Relaxed structures: Fm-3m ZrO2(111) on P-6m2 InSe(0001)

4 cells of ZrO2(111) on 3 of InSe(0001), with [1-10] along [1-100]; the film is strained by −2.9% and −2.9% in the plane and +3.5% along its normal. The learned potential PET-MAD placed the film on the substrate, for up to three pairs of terminations. DFT then relaxed up to 6 Å on each side of the interface, with the rest of the substrate held and the rest of the film rigid, and the same atoms of each slab alone.

The strained slab of Fm-3m ZrO2(111) alone (56 O and 28 Zr atoms), relaxed in r2SCAN+rVV10:
84
Lattice="0 6.9732 0 -6.039 -3.4866 0 0 0 33.6" pbc="T T F"
O -4.923 -1.636 6.876
O -1.905 0.106 6.876
O -4.922 1.848 6.875
O -1.903 3.592 6.874
Zr -3.917 0.106 7.721
Zr -0.897 1.85 7.722
Zr -3.917 3.591 7.723
Zr -0.898 5.335 7.723
O -5.929 -3.381 8.503
O -2.909 -1.639 8.505
O -5.931 0.106 8.506
O -2.91 1.851 8.506
O -3.917 0.106 9.932
O -0.897 1.848 9.933
O -3.918 3.593 9.934
O -0.897 5.337 9.934
Zr -5.93 -3.381 10.72
Zr -2.911 -1.637 10.72
Zr -5.93 0.106 10.72
Zr -2.911 1.849 10.72
O -4.923 -1.636 11.505
O -1.905 0.106 11.505
O -4.923 1.849 11.504
O -1.904 3.592 11.503
O -5.93 -3.38 12.985
O -2.911 -1.637 12.985
O -5.93 0.106 12.985
O -2.911 1.85 12.985
Zr -4.924 -1.637 13.764
Zr -1.904 0.106 13.764
Zr -4.924 1.85 13.764
Zr -1.904 3.593 13.764
O -3.918 0.106 14.543
O -0.898 1.85 14.543
O -3.918 3.593 14.543
O -0.898 5.336 14.543
O -4.924 -1.637 16.021
O -1.904 0.106 16.021
O -4.924 1.85 16.021
O -1.904 3.593 16.021
Zr -3.917 0.106 16.801
Zr -0.898 1.85 16.801
Zr -3.917 3.593 16.801
Zr -0.898 5.336 16.801
O -5.931 -3.38 17.58
O -2.911 -1.637 17.58
O -5.931 0.106 17.58
O -2.911 1.85 17.58
O -3.917 0.106 19.058
O -0.898 1.85 19.058
O -3.917 3.593 19.058
O -0.898 5.336 19.058
Zr -5.93 -3.38 19.837
Zr -2.911 -1.637 19.837
Zr -5.93 0.106 19.837
Zr -2.911 1.85 19.837
O -4.924 -1.637 20.616
O -1.905 0.106 20.616
O -4.924 1.85 20.616
O -1.905 3.593 20.616
O -5.93 -3.379 22.089
O -2.911 -1.636 22.089
O -5.93 0.107 22.089
O -2.911 1.851 22.089
Zr -4.927 -1.636 22.865
Zr -1.908 0.107 22.865
Zr -4.927 1.85 22.865
Zr -1.908 3.594 22.865
O -3.918 0.107 23.651
O -0.898 1.851 23.651
O -3.918 3.594 23.651
O -0.898 5.337 23.651
O -4.924 -1.64 25.076
O -1.904 0.104 25.076
O -4.924 1.847 25.076
O -1.904 3.59 25.076
Zr -3.92 0.1 25.861
Zr -0.9 1.843 25.861
Zr -3.92 3.586 25.861
Zr -0.9 5.33 25.861
O -5.929 -3.381 26.712
O -2.91 -1.638 26.712
O -5.929 0.106 26.712
O -2.91 1.849 26.712
